Relaxed crystal structures

InBr2 (I41/a), relaxed in r2SCAN+rVV10:
{"group": "I4_1/a", "origin": 2, "cell": {"a": 7.173, "c": 16.04}, "sites": [["In", "4a", 0, 0.25, 0.125], ["In", "4b", 0, 0.25, 0.625], ["Br", "16f", 0.1606, 0.0006, 0.2108]]}

Rb2In3Br9 (P-3m1), relaxed in r2SCAN+rVV10:
{"group": "P-3m1", "cell": {"a": 7.514, "c": 9.271}, "sites": [["In", "1a", 0, 0, 0], ["Rb", "2d", "1/3", "2/3", 0.6597], ["In", "2d", "1/3", "2/3", 0.1916], ["Br", "3e", 0.5, 0, 0], ["Br", "6i", 0.1618, 0.8382, 0.3287]]}

Cs2In3Br9 (P321), relaxed in r2SCAN+rVV10:
{"group": "P321", "cell": {"a": 7.575, "c": 9.367}, "sites": [["In", "1a", 0, 0, 0], ["Cs", "2d", "1/3", "2/3", 0.6597], ["In", "2d", "1/3", "2/3", 0.1889], ["Br", "3e", 0.4749, 0, 0], ["Br", "6g", 0.1533, 0.8289, 0.3238]]}

In2AlBr6 (P-4), relaxed in r2SCAN+rVV10:
{"group": "P-4", "cell": {"a": 7.081, "c": 12.214}, "sites": [["In", "1a", 0, 0, 0], ["In", "1c", 0.5, 0.5, 0], ["In", "2g", 0, 0.5, 0.3358], ["Al", "2g", 0, 0.5, 0.677], ["Br", "4h", 0.1523, 0.7368, 0.1097], ["Br", "4h", 0.3363, 0.2193, 0.2196], ["Br", "4h", 0.7032, 0.1678, 0.4359]]}

RbIn2Br6 (P-4), relaxed in r2SCAN+rVV10:
{"group": "P-4", "cell": {"a": 7.278, "c": 12.448}, "sites": [["In", "1a", 0, 0, 0], ["In", "1c", 0.5, 0.5, 0], ["Rb", "2g", 0, 0.5, 0.3312], ["In", "2g", 0, 0.5, 0.6886], ["Br", "4h", 0.1659, 0.7568, 0.1094], ["Br", "4h", 0.3319, 0.2426, 0.2045], ["Br", "4h", 0.7139, 0.1717, 0.4359]]}

Cs2In3Br9 (R3m), relaxed in r2SCAN+rVV10:
{"group": "R3m", "cell": {"a": 7.586, "c": 28.581}, "sites": [["In", "3a", 0, 0, 0.0655], ["In", "3a", 0, 0, 0.9366], ["In", "3a", 0, 0, 0.6454], ["Cs", "3a", 0, 0, 0.2166], ["Cs", "3a", 0, 0, 0.444], ["Br", "9b", 0.1608, 0.8392, -0.001], ["Br", "9b", 0.8294, 0.1706, 0.1097], ["Br", "9b", 0.8271, 0.1729, 0.8915]]}
